Relaxed structures from a DFT study of the 180° domain wall on (21-30) in wurtzite Al0.500Sc0.500N

They can include metastable forms and reference structures, such as a clean host or a free molecule. Learned potentials proposed many of the starting structures, and made any amorphous part.

The alloy with the wall at one place (54 Al, 108 N and 54 Sc atoms), relaxed in r2SCAN+rVV10:
216
Lattice="9.7121 0 0.0002 0 8.9321 0.0106 0.0004 3.2239 29.9327" pbc="T T T"
N 7.272 0.414 0.198
Al 9.277 0.341 0.264
N 2.664 0.224 0.369
Sc 4.761 0.186 0.368
N 0.166 2.093 0.614
Sc 2.333 2.121 0.786
Al 6.844 2.263 0.78
N 4.86 2.208 0.957
N 7.417 5.832 1.421
Al 9.343 5.975 1.423
N 2.594 6.041 1.547
Al 4.49 6.017 1.572
N 9.594 7.906 1.622
Sc 7.118 7.841 1.835
Sc 2.074 7.944 1.82
N 4.973 7.807 2.001
Sc 9.474 2.846 2.523
N 7.371 2.884 2.482
Al 4.454 2.76 2.723
N 2.524 2.69 2.799
N 0.154 4.861 2.822
Al 6.851 4.695 2.858
Sc 2.226 4.726 2.993
N 4.888 4.668 2.97
Sc 9.487 8.532 3.745
Al 4.457 8.558 3.674
N 2.497 8.682 3.71
N 7.429 8.442 3.808
N 4.91 1.498 4.098
Sc 7.008 1.529 4.061
Al 2.05 1.51 4.186
N 0.115 1.586 4.201
N 7.284 5.385 4.621
Al 4.512 5.334 4.766
Sc 9.408 5.37 4.776
N 2.596 5.377 4.856
N 4.903 7.21 5.004
Al 6.853 7.184 5.079
N 0.157 7.31 5.337
Sc 2.248 7.342 5.267
Al 4.457 2.093 5.878
N 7.512 2.22 5.903
Al 9.385 2.153 5.949
N 2.544 1.936 5.971
N 4.794 4.04 6.24
N 0.077 3.959 6.271
Sc 2.22 3.976 6.28
Sc 6.946 4.121 6.297
N 7.292 7.656 6.943
Sc 4.739 7.925 6.977
Al 9.276 7.855 7.011
N 2.682 8.084 7.112
N 5.135 0.997 7.218
Al 1.979 0.837 7.444
Sc 7.175 0.868 7.38
N 9.688 0.852 7.437
Al 4.47 4.679 8.099
N 2.542 4.685 8.16
Sc 9.462 4.718 8.174
N 7.362 4.749 8.294
N 0.167 6.749 8.37
N 4.919 6.476 8.505
Al 6.865 6.567 8.504
Sc 2.255 6.697 8.528
Sc 4.604 1.519 9.133
N 2.496 1.348 9.219
N 7.395 1.625 9.33
Al 9.33 1.562 9.3
N 4.954 3.526 9.507
Al 6.889 3.449 9.606
N 0.093 3.339 9.688
Sc 2.182 3.383 9.685
N 7.311 7.415 10.18
Sc 9.464 7.338 10.266
Sc 4.594 7.285 10.449
N 2.398 7.326 10.542
Al 2.026 9.192 10.735
N 5.083 9.23 10.683
N 0.109 9.335 10.725
Al 6.953 9.271 10.658
N 7.284 3.945 11.419
Al 9.276 3.957 11.389
Sc 4.71 4.181 11.515
N 2.647 4.267 11.502
N 0.037 5.795 11.698
Al 2.026 5.986 11.829
Sc 7.127 6.031 11.805
N 5.042 6.134 12.101
N 7.344 9.932 12.416
Al 9.298 9.934 12.439
N 2.573 9.691 12.485
Sc 4.658 9.748 12.63
N 0.162 2.758 12.691
Sc 2.265 2.814 12.901
Al 6.871 2.789 12.898
N 4.925 2.848 13.128
Sc 9.599 6.658 13.606
N 7.566 6.649 13.67
N 2.373 6.654 13.679
Al 4.449 6.65 13.833
Al 2.022 8.589 13.896
N 9.704 8.768 13.927
Sc 7.19 8.579 14.053
N 4.974 8.426 14.186
Sc 9.491 3.343 14.634
N 7.39 3.366 14.598
N 2.553 3.619 14.814
Al 4.551 3.567 14.857
N 0.019 5.309 15.116
Al 2.004 5.38 15.133
N 4.979 5.396 15.237
Sc 7.153 5.355 15.151
N 2.117 9.186 15.66
Al 0.187 9.254 15.804
Al 5.1 9.117 15.926
N 7.001 9.099 16.036
N 9.469 2.068 16.225
Sc 2.577 2.163 16.293
N 4.791 2.204 16.331
Sc 7.252 2.164 16.306
N 2.086 5.974 16.887
Sc 9.667 6.05 17.023
Al 5.163 6.065 17.058
N 7.152 6.116 17.228
Sc 2.507 7.922 17.25
N 4.59 7.869 17.24
N 9.5 8.103 17.267
Al 7.546 8.023 17.434
Sc 0.058 2.83 18.113
N 2.16 2.751 18.206
Al 5.126 2.963 18.171
N 7.043 2.968 18.264
Sc 2.574 4.781 18.478
N 4.716 4.819 18.479
Al 7.484 4.786 18.616
N 9.392 4.787 18.59
Sc 4.891 8.684 19.138
N 7.025 8.76 19.106
Sc 0.202 8.669 19.262
N 2.416 8.693 19.309
N 9.26 10.519 19.591
Al 2.724 10.591 19.617
Al 7.402 10.569 19.609
N 4.641 10.77 19.627
Al 5.156 5.353 20.312
N 2.135 5.61 20.328
N 7.084 5.293 20.413
Sc 0.033 5.489 20.475
N 4.709 7.188 20.621
Al 2.736 7.338 20.653
Sc 7.289 7.42 20.696
N 9.366 7.469 20.829
N 2.057 11.201 21.238
Al 5.151 2.335 21.396
Sc 9.705 11.172 21.434
N 7.105 11.154 21.483
Sc 2.588 4.181 21.768
N 4.704 4.184 21.764
Al 7.465 4.101 21.893
N 9.365 4.178 22.041
N 2.273 7.917 22.416
Al 0.273 7.935 22.526
Sc 4.867 8.029 22.542
N 6.93 8.169 22.591
N 4.537 10.075 22.719
Sc 2.45 9.98 22.827
N 9.515 9.727 22.941
Al 7.563 9.882 22.934
N 6.969 4.626 23.647
Al 5.099 4.758 23.586
N 2.056 4.693 23.683
Al 0.18 4.825 23.712
N 9.531 6.691 23.889
Sc 7.363 6.703 23.971
Sc 2.549 6.623 24.063
N 4.757 6.597 24.104
Sc 5.042 10.575 24.65
N 7.249 10.567 24.755
Sc 0.032 10.653 24.815
N 2.141 10.705 24.771
N 4.481 3.593 24.901
Al 7.516 3.547 25.118
Al 2.598 3.576 25.055
N 9.386 3.778 25.209
Al 5.159 7.373 25.827
Sc 0.008 7.309 25.918
N 2.073 7.273 25.936
N 7.134 7.488 25.918
N 4.622 9.147 26.116
Sc 2.503 9.261 26.206
Al 7.551 9.324 26.28
N 9.46 9.331 26.387
Sc 4.91 4.168 26.819
N 2.192 4.326 26.78
N 6.991 3.983 26.884
Al 0.233 4.249 26.948
Al 2.697 6.109 27.238
N 4.661 6.205 27.221
Sc 7.322 6.013 27.453
N 9.406 5.963 27.505
Al 0.138 9.928 28.119
N 2.048 9.936 28.062
Sc 5.047 9.867 28.057
N 7.187 9.903 28.125
N 4.54 11.8 28.323
Al 7.516 11.812 28.317
Sc 2.433 11.891 28.369
N 9.511 11.854 28.382
N 2.302 6.635 29.016
Al 0.295 6.625 29.136
Sc 4.811 6.803 29.245
N 6.954 6.792 29.323
N 9.571 8.548 29.526
Al 7.537 8.553 29.533
Sc 2.389 8.661 29.564
N 4.572 8.753 29.699

The alloy with the wall at one place (54 Al, 108 N and 54 Sc atoms), relaxed in r2SCAN+rVV10:
216
Lattice="9.7121 0 0.0008 0 8.9321 0.0043 0.0022 3.2026 29.9146" pbc="T T T"
N 2.648 0.264 0.133
Al 9.323 0.232 0.318
Al 4.549 0.266 0.321
N 7.373 0.097 0.491
N 9.649 2.038 0.736
Sc 2.206 2.171 0.714
Sc 7.097 2.091 0.841
N 4.883 2.176 0.768
N 2.689 5.991 1.312
Al 4.623 6.012 1.484
Sc 9.346 6.095 1.576
N 4.874 7.93 1.734
N 0.212 8.046 1.677
Sc 2.282 7.953 1.738
N 7.175 6.08 1.796
Al 6.81 7.949 1.897
Al 4.506 2.827 2.602
Sc 9.455 2.893 2.633
N 2.59 2.695 2.669
N 7.345 2.959 2.744
Sc 2.33 4.768 2.935
N 4.839 4.735 2.99
N 0.278 4.813 3.005
Al 6.808 4.739 3.115
Sc 9.48 8.674 3.607
N 7.266 8.782 3.573
Sc 4.607 8.643 3.719
N 2.448 8.618 3.794
Al 2.111 1.548 4.079
N 0.225 1.624 4.122
Al 6.89 1.684 4.096
N 5.011 1.757 4.065
Al 4.476 5.423 4.814
N 2.546 5.598 4.846
N 7.394 5.19 4.867
Sc 9.513 5.334 4.921
N 5.078 7.16 5.064
Sc 7.131 7.285 5.086
Al 2.016 7.383 5.185
N 0.007 7.393 5.275
N 2.62 2.173 5.75
Al 4.521 2.277 5.81
N 7.297 2.213 5.925
Sc 9.404 2.181 5.998
Sc 2.29 4.121 6.319
Al 6.854 4.057 6.288
N 4.887 4.162 6.255
N 0.231 4.091 6.511
N 2.618 7.875 6.883
Sc 4.692 7.892 6.96
Al 9.276 7.965 7.041
N 7.303 8.1 7.024
N 4.927 1.041 7.188
Sc 2.232 0.913 7.33
Al 6.86 0.997 7.34
N 0.133 9.694 7.454
N 7.432 4.575 8.052
Al 9.317 4.733 8.147
Al 4.541 4.755 8.119
N 2.674 4.661 8.241
Sc 2.135 6.601 8.426
N 9.646 6.619 8.357
Sc 7.081 6.639 8.521
N 4.91 6.571 8.583
N 7.235 1.549 9.202
Sc 4.637 1.639 9.153
N 2.488 1.765 9.239
Sc 9.433 1.619 9.29
N 5.117 3.584 9.42
Al 6.964 3.445 9.518
Al 2.027 3.579 9.601
N 0.118 3.68 9.656
Al 4.444 7.24 10.319
N 2.428 7.199 10.41
Sc 9.553 7.359 10.37
N 7.501 7.478 10.359
N 4.931 9.056 10.586
Al 6.872 9.206 10.641
Sc 2.246 9.267 10.728
N 0.139 9.346 10.901
N 7.393 3.956 11.336
N 2.513 4.249 11.29
Sc 4.609 4.235 11.286
Al 9.314 4.063 11.461
N 5.09 6.177 11.7
Al 1.985 5.963 11.814
Sc 7.14 6.045 11.801
N 9.705 5.914 11.942
Sc 4.766 9.817 12.566
N 2.722 9.87 12.566
N 7.237 9.853 12.553
Al 9.221 9.879 12.593
Sc 2.201 2.859 12.792
N 4.961 2.919 12.825
Al 6.918 2.88 12.838
N 0.001 2.797 12.871
N 2.53 6.555 13.496
Sc 4.676 6.637 13.684
Al 9.334 6.681 13.668
N 7.352 6.714 13.782
Sc 2.162 8.526 13.944
N 9.664 8.57 13.957
Al 6.964 8.543 14.068
N 4.954 8.589 14.22
N 7.042 3.603 14.628
Al 0.166 3.427 14.672
N 2.19 3.426 14.743
Sc 4.894 3.496 14.811
N 9.514 5.302 15.029
Al 7.518 5.37 15.114
Sc 2.377 5.385 15.211
N 4.517 5.425 15.366
Al 0.132 9.206 15.788
N 2.052 9.121 15.886
N 7.044 9.1 15.855
N 9.505 2.159 16.05
Al 5.127 9.138 16.006
Sc 7.377 2.166 16.159
Sc 2.528 2.128 16.278
N 4.744 2.055 16.368
N 7.093 6.066 16.867
Al 5.131 6.027 17.005
Sc 9.707 5.989 17.056
N 2.063 5.893 17.217
Al 7.491 7.943 17.247
N 9.385 8.032 17.183
Sc 2.583 7.859 17.393
N 4.731 7.867 17.414
Al 5.122 2.706 18.118
Sc 0.03 2.844 18.105
N 2.12 2.957 18.116
N 7.079 2.666 18.192
Al 2.687 4.693 18.517
N 4.703 4.702 18.462
Sc 7.264 4.714 18.522
N 9.312 4.751 18.674
Al 5.188 8.564 19.131
N 7.142 8.605 19.056
N 2.045 8.518 19.223
Sc 9.69 8.507 19.2
N 4.608 10.353 19.398
Sc 2.483 10.477 19.55
Al 7.533 10.425 19.622
N 9.468 10.524 19.749
N 2.169 5.204 20.304
Al 5.021 5.351 20.301
Al 0.238 5.275 20.366
N 6.873 5.303 20.407
N 9.39 7.054 20.665
Sc 2.612 7.23 20.671
Sc 7.281 7.248 20.716
N 4.834 7.325 20.66
Sc 4.926 11.024 21.342
N 7.014 10.887 21.383
Al 0.263 11.193 21.454
N 2.193 11.217 21.459
N 4.537 4.14 21.647
Sc 7.447 3.997 21.84
Al 2.616 4.077 21.777
N 9.535 4.089 21.852
N 2.003 7.883 22.476
Sc 9.67 7.88 22.525
Al 5.152 7.934 22.565
N 7.154 7.963 22.768
N 9.502 9.973 22.82
N 4.551 9.674 22.857
Sc 2.457 9.805 22.949
Al 7.555 9.882 22.887
N 2.168 4.551 23.613
Sc 4.945 4.799 23.569
Al 0.245 4.674 23.664
N 7.056 4.801 23.716
N 4.508 6.773 23.875
Sc 2.426 6.632 23.992
N 9.541 6.51 24.136
Al 7.567 6.574 24.114
N 7.165 10.642 24.612
Sc 4.986 10.498 24.706
Sc 0.075 10.51 24.805
N 2.229 10.483 24.934
N 4.466 3.488 25.048
Al 2.591 3.403 25.108
Al 7.537 3.573 25.082
N 9.451 3.598 25.153
N 6.998 7.103 25.821
Al 0.245 7.263 25.854
Sc 4.889 7.256 25.875
N 2.2 7.46 25.905
N 9.414 9.023 26.224
Sc 7.354 9.124 26.156
Al 2.68 9.261 26.316
N 4.645 9.26 26.365
N 6.987 4.192 26.774
N 2.209 3.932 26.918
Al 0.254 4.077 26.925
Sc 4.905 4.129 26.928
Al 7.555 5.933 27.18
N 9.548 5.937 27.166
Sc 2.404 6.035 27.416
N 4.473 6.057 27.519
N 6.987 9.826 28.037
N 2.297 9.837 28.104
Al 5.082 9.825 28.1
Sc 0.117 9.861 28.112
Al 2.717 11.676 28.344
Sc 7.275 11.811 28.377
N 9.427 11.91 28.374
N 4.747 11.654 28.482
N 7.11 6.506 28.991
Sc 9.602 6.688 29.148
Al 5.124 6.592 29.157
N 2.037 6.891 29.234
N 4.797 8.499 29.546
Al 2.762 8.581 29.48
Sc 7.149 8.569 29.623
N 9.223 8.633 29.606

The alloy with the wall at one place (54 Al, 108 N and 54 Sc atoms), relaxed in r2SCAN+rVV10:
216
Lattice="9.7121 0 0 0 8.9321 0 0.0045 3.2169 29.9131" pbc="T T T"
N 2.652 0.265 0.134
Al 9.327 0.232 0.318
Al 4.553 0.266 0.322
N 7.377 0.097 0.492
N 9.654 2.038 0.736
Sc 2.211 2.171 0.714
Sc 7.101 2.092 0.842
N 4.887 2.176 0.769
N 2.694 5.99 1.313
Al 4.628 6.011 1.486
Sc 9.351 6.094 1.576
N 4.878 7.93 1.736
N 0.217 8.046 1.677
Sc 2.288 7.952 1.739
N 7.179 6.079 1.797
Al 6.815 7.948 1.898
Al 4.511 2.826 2.604
Sc 9.461 2.892 2.633
N 2.596 2.694 2.67
N 7.35 2.958 2.746
Sc 2.336 4.767 2.936
N 4.845 4.734 2.992
N 0.283 4.811 3.005
Al 6.814 4.738 3.117
Sc 9.486 8.672 3.607
N 7.272 8.78 3.575
Sc 4.613 8.641 3.722
N 2.454 8.616 3.796
Al 2.118 1.546 4.081
N 0.232 1.623 4.122
Al 6.896 1.682 4.098
N 5.017 1.756 4.068
Al 4.483 5.421 4.816
N 2.552 5.595 4.847
N 7.401 5.188 4.869
Sc 9.52 5.332 4.921
N 5.085 7.159 5.068
Sc 7.137 7.283 5.088
Al 2.023 7.38 5.186
N 0.014 7.391 5.274
N 2.628 2.171 5.751
Al 4.529 2.276 5.814
N 7.303 2.21 5.927
Sc 9.412 2.177 5.997
Sc 2.297 4.119 6.32
Al 6.861 4.055 6.291
N 4.895 4.161 6.26
N 0.238 4.088 6.511
N 2.63 7.872 6.883
Sc 4.703 7.889 6.966
Al 9.282 7.961 7.039
N 7.309 8.096 7.028
N 4.933 1.038 7.196
Sc 2.246 0.911 7.331
Al 6.866 0.994 7.344
N 0.144 9.688 7.447
N 7.442 4.572 8.055
Al 9.329 4.729 8.147
Al 4.548 4.755 8.125
N 2.681 4.661 8.242
Sc 2.149 6.6 8.428
N 9.656 6.617 8.355
Sc 7.085 6.635 8.528
N 4.919 6.571 8.597
N 7.243 1.547 9.206
Sc 4.649 1.636 9.166
N 2.502 1.762 9.238
Sc 9.445 1.617 9.28
N 5.123 3.585 9.426
Al 6.968 3.441 9.518
Al 2.048 3.573 9.604
N 0.134 3.671 9.652
Al 4.463 7.238 10.344
N 2.45 7.197 10.41
Sc 9.549 7.366 10.353
N 7.5 7.481 10.364
N 4.94 9.059 10.611
Al 6.881 9.209 10.654
Sc 2.266 9.265 10.734
N 0.157 9.347 10.89
N 7.385 3.95 11.341
Sc 4.651 4.241 11.305
N 2.549 4.25 11.287
Al 9.307 4.051 11.444
Al 1.991 5.951 11.763
Sc 7.196 6.054 11.835
N 5.075 6.19 11.753
N 9.67 5.895 11.883
Sc 4.796 9.786 12.613
N 2.712 9.885 12.558
N 7.268 9.851 12.561
Al 9.275 9.916 12.558
Sc 2.236 2.871 12.799
N 4.964 2.896 12.838
Al 6.925 2.87 12.846
N 0.026 2.812 12.865
N 2.113 6.564 13.53
Al 0.152 6.611 13.649
Sc 4.948 6.678 13.771
N 7.12 6.709 13.808
Sc 2.411 8.561 14.035
N 9.487 8.56 13.987
Al 7.526 8.511 14.071
N 4.532 8.587 14.289
N 7.049 3.614 14.625
Al 0.175 3.424 14.675
N 2.192 3.426 14.759
Sc 4.913 3.504 14.812
N 9.513 5.301 15.021
Al 7.56 5.394 15.079
Sc 2.409 5.382 15.233
N 4.501 5.431 15.367
N 7.007 9.079 15.789
Al 0.136 9.224 15.809
N 2.001 9.157 15.935
N 9.472 2.167 16.044
Al 5.116 9.126 15.963
Sc 7.353 2.16 16.151
Sc 2.556 2.142 16.297
N 4.768 2.059 16.367
N 7.099 6.061 16.86
Al 5.138 6.026 17.009
Sc 9.697 6 17.051
N 2.058 5.904 17.221
Al 7.459 7.946 17.232
N 9.352 8.039 17.178
Sc 2.591 7.867 17.398
N 4.745 7.869 17.412
Al 5.13 2.707 18.121
Sc 0.021 2.847 18.097
N 2.114 2.968 18.119
N 7.082 2.667 18.191
Al 2.683 4.7 18.521
N 4.702 4.704 18.461
Sc 7.267 4.717 18.518
N 9.313 4.756 18.669
Al 5.188 8.57 19.129
N 7.137 8.613 19.051
N 2.041 8.518 19.222
Sc 9.681 8.508 19.191
N 4.599 10.357 19.396
Sc 2.472 10.481 19.549
Al 7.534 10.429 19.621
N 9.47 10.527 19.745
N 2.167 5.21 20.306
Al 5.022 5.356 20.299
Al 0.235 5.279 20.363
N 6.874 5.308 20.403
N 9.386 7.059 20.661
Sc 2.612 7.235 20.672
N 4.834 7.329 20.659
Sc 7.277 7.253 20.712
Sc 4.923 11.027 21.34
N 7.013 10.89 21.381
Al 0.262 11.197 21.452
N 2.192 11.221 21.458
N 4.537 4.144 21.645
Sc 7.446 4.001 21.837
Al 2.616 4.08 21.776
N 9.534 4.093 21.849
N 2.002 7.887 22.476
Sc 9.669 7.883 22.522
Al 5.152 7.937 22.565
N 7.154 7.967 22.766
N 9.501 9.976 22.818
N 4.551 9.677 22.856
Sc 2.457 9.809 22.949
Al 7.554 9.886 22.886
N 2.168 4.554 23.612
Sc 4.945 4.802 23.568
Al 0.245 4.677 23.663
N 7.056 4.803 23.715
N 4.508 6.776 23.874
Sc 2.426 6.636 23.991
N 9.542 6.513 24.134
Al 7.567 6.577 24.113
N 7.165 10.645 24.612
Sc 4.987 10.5 24.706
Sc 0.076 10.512 24.804
N 2.229 10.485 24.934
N 4.467 3.49 25.048
Al 2.592 3.406 25.108
Al 7.538 3.576 25.081
N 9.452 3.601 25.152
N 7 7.104 25.821
Al 0.246 7.265 25.853
Sc 4.89 7.258 25.875
N 2.201 7.462 25.905
N 9.415 9.026 26.223
Sc 7.356 9.127 26.155
Al 2.682 9.263 26.316
N 4.647 9.262 26.365
N 6.989 4.194 26.774
N 2.211 3.934 26.919
Al 0.256 4.079 26.925
Sc 4.907 4.131 26.928
Al 7.557 5.934 27.18
N 9.55 5.939 27.165
Sc 2.406 6.037 27.416
N 4.476 6.059 27.519
N 6.99 9.828 28.037
N 2.299 9.838 28.104
Al 5.085 9.826 28.1
Sc 0.119 9.862 28.112
Al 2.72 11.677 28.345
Sc 7.277 11.812 28.377
N 9.43 11.911 28.373
N 4.75 11.655 28.482
N 7.113 6.507 28.991
Sc 9.605 6.689 29.148
Al 5.127 6.593 29.158
N 2.04 6.891 29.235
N 4.801 8.5 29.546
Al 2.766 8.582 29.481
Sc 7.152 8.569 29.623
N 9.226 8.634 29.606

The alloy with the wall at one place (54 Al, 108 N and 54 Sc atoms), relaxed in r2SCAN+rVV10:
216
Lattice="9.7121 0 0 0 8.9321 0 0.0045 3.2169 29.9131" pbc="T T T"
N 2.649 0.264 0.135
Al 9.324 0.232 0.319
Al 4.55 0.266 0.323
N 7.375 0.097 0.492
N 9.651 2.039 0.737
Sc 2.207 2.171 0.715
Sc 7.098 2.091 0.842
N 4.883 2.176 0.769
N 2.69 5.99 1.315
Al 4.623 6.011 1.488
Sc 9.346 6.094 1.578
N 4.874 7.93 1.736
N 0.212 8.046 1.679
Sc 2.283 7.952 1.74
N 7.174 6.079 1.798
Al 6.81 7.948 1.899
Al 4.505 2.826 2.604
Sc 9.456 2.892 2.634
N 2.59 2.694 2.671
N 7.345 2.958 2.745
Sc 2.33 4.766 2.939
N 4.838 4.734 2.994
N 0.278 4.811 3.006
Al 6.808 4.737 3.117
Sc 9.48 8.672 3.609
N 7.266 8.781 3.575
Sc 4.607 8.641 3.722
N 2.448 8.616 3.798
Al 2.11 1.547 4.082
N 0.224 1.623 4.123
Al 6.89 1.682 4.098
N 5.01 1.757 4.067
Al 4.474 5.42 4.819
N 7.393 5.187 4.869
Sc 9.514 5.332 4.922
N 2.544 5.594 4.852
N 5.076 7.157 5.066
Sc 7.13 7.282 5.088
Al 2.014 7.38 5.189
N 0.006 7.391 5.277
N 2.617 2.174 5.753
Al 4.518 2.276 5.812
N 7.296 2.211 5.926
Sc 9.404 2.18 5.999
Sc 2.291 4.12 6.332
Al 6.851 4.054 6.289
N 4.883 4.16 6.263
N 0.232 4.091 6.512
N 2.614 7.871 6.888
Sc 4.688 7.889 6.962
Al 9.275 7.962 7.044
N 7.303 8.097 7.025
N 4.925 1.037 7.188
Sc 2.23 0.911 7.332
Al 6.857 0.993 7.339
N 0.13 9.692 7.452
N 7.429 4.57 8.05
Al 9.317 4.729 8.147
Al 4.537 4.755 8.131
N 2.671 4.659 8.261
Sc 2.13 6.599 8.436
N 9.643 6.617 8.363
Sc 7.08 6.636 8.522
N 4.907 6.572 8.585
N 7.224 1.545 9.203
Sc 4.641 1.635 9.155
N 2.495 1.759 9.236
Sc 9.423 1.616 9.289
N 5.105 3.584 9.437
Al 6.953 3.446 9.514
Al 2.031 3.567 9.621
N 0.127 3.673 9.648
Al 4.436 7.233 10.321
N 2.419 7.194 10.426
Sc 9.553 7.36 10.378
N 7.498 7.475 10.358
N 4.916 9.051 10.597
Al 6.861 9.196 10.644
Sc 2.251 9.278 10.736
N 0.146 9.35 10.9
N 7.415 3.97 11.304
N 2.479 4.212 11.343
Sc 4.59 4.209 11.316
Al 9.319 4.077 11.435
N 5.085 6.16 11.69
Al 1.975 5.955 11.829
Sc 7.138 6.038 11.795
N 9.696 5.918 11.951
N 7.25 9.827 12.536
Sc 4.754 9.843 12.568
N 2.698 9.911 12.578
Al 9.21 9.85 12.588
N 5.096 2.91 12.806
Al 6.987 2.862 12.793
N 9.624 2.802 12.893
Sc 2.086 2.867 12.89
N 2.564 6.555 13.504
Sc 4.653 6.665 13.65
Al 9.289 6.639 13.712
N 7.34 6.711 13.786
Sc 2.134 8.528 13.932
N 9.645 8.554 13.959
Al 6.968 8.548 14.058
N 4.961 8.611 14.211
Al 9.22 3.504 14.63
N 7.258 3.611 14.608
N 2.727 3.426 14.725
Sc 4.825 3.454 14.769
N 0.032 5.296 14.993
Sc 2.218 5.318 15.138
Al 6.945 5.46 15.141
N 4.979 5.449 15.312
Al 0.118 9.241 15.773
N 7.051 9.073 15.859
N 2.046 9.151 15.861
N 9.451 2.188 16.024
Al 5.133 9.116 16.008
Sc 7.294 2.132 16.219
Sc 2.569 2.14 16.262
N 4.827 2.041 16.388
N 7.137 6.101 16.941
Sc 9.674 5.983 16.999
N 2.11 5.876 17.148
Al 5.135 6.05 17.071
N 9.423 8.044 17.177
Al 7.53 7.957 17.266
Sc 2.543 7.861 17.364
N 4.7 7.872 17.419
Al 5.128 2.716 18.141
Sc 0.039 2.845 18.076
N 2.131 2.958 18.098
N 7.081 2.678 18.23
Al 2.682 4.699 18.494
N 4.701 4.708 18.466
Sc 7.297 4.721 18.545
N 9.344 4.755 18.655
Al 5.182 8.575 19.13
N 7.145 8.621 19.056
N 2.053 8.515 19.215
Sc 9.703 8.508 19.201
N 4.601 10.359 19.408
Sc 2.477 10.481 19.543
Al 7.55 10.431 19.637
N 9.484 10.53 19.742
N 2.176 5.21 20.291
Al 5.025 5.356 20.305
Al 0.247 5.279 20.356
N 6.878 5.31 20.418
N 9.39 7.056 20.663
Sc 2.621 7.234 20.666
N 4.841 7.331 20.659
Sc 7.283 7.257 20.716
Sc 4.927 11.028 21.347
N 7.02 10.89 21.391
Al 0.271 11.197 21.451
N 2.2 11.221 21.457
N 4.539 4.145 21.647
Sc 7.455 4 21.846
Al 2.619 4.082 21.77
N 9.543 4.094 21.846
N 2.008 7.885 22.472
Sc 9.675 7.882 22.523
Al 5.156 7.938 22.567
N 7.158 7.967 22.769
N 9.509 9.976 22.819
N 4.553 9.676 22.86
Sc 2.459 9.808 22.948
Al 7.561 9.885 22.891
N 2.172 4.555 23.61
Sc 4.948 4.802 23.569
Al 0.25 4.677 23.662
N 7.06 4.803 23.72
N 4.512 6.775 23.875
Sc 2.43 6.636 23.99
N 9.546 6.513 24.135
Al 7.571 6.576 24.115
N 7.169 10.644 24.616
Sc 4.989 10.499 24.709
Sc 0.079 10.512 24.806
N 2.232 10.485 24.934
N 4.469 3.49 25.049
Al 2.594 3.406 25.108
Al 7.542 3.575 25.084
N 9.456 3.601 25.152
N 7.002 7.104 25.822
Al 0.249 7.264 25.854
Sc 4.892 7.258 25.877
N 2.203 7.461 25.905
N 9.418 9.025 26.224
Sc 7.358 9.126 26.158
Al 2.683 9.262 26.316
N 4.647 9.261 26.367
N 6.99 4.194 26.775
N 2.212 3.933 26.918
Al 0.257 4.079 26.926
Sc 4.907 4.13 26.93
Al 7.557 5.934 27.182
N 9.55 5.938 27.166
Sc 2.406 6.037 27.417
N 4.476 6.058 27.519
N 6.989 9.827 28.039
N 2.299 9.838 28.105
Al 5.083 9.826 28.102
Sc 0.119 9.862 28.114
Al 2.719 11.677 28.345
Sc 7.277 11.812 28.379
N 9.429 11.911 28.374
N 4.749 11.655 28.483
N 7.112 6.507 28.992
Sc 9.604 6.689 29.149
Al 5.125 6.593 29.159
N 2.038 6.891 29.235
N 4.798 8.5 29.548
Al 2.764 8.581 29.483
Sc 7.15 8.569 29.625
N 9.224 8.634 29.607
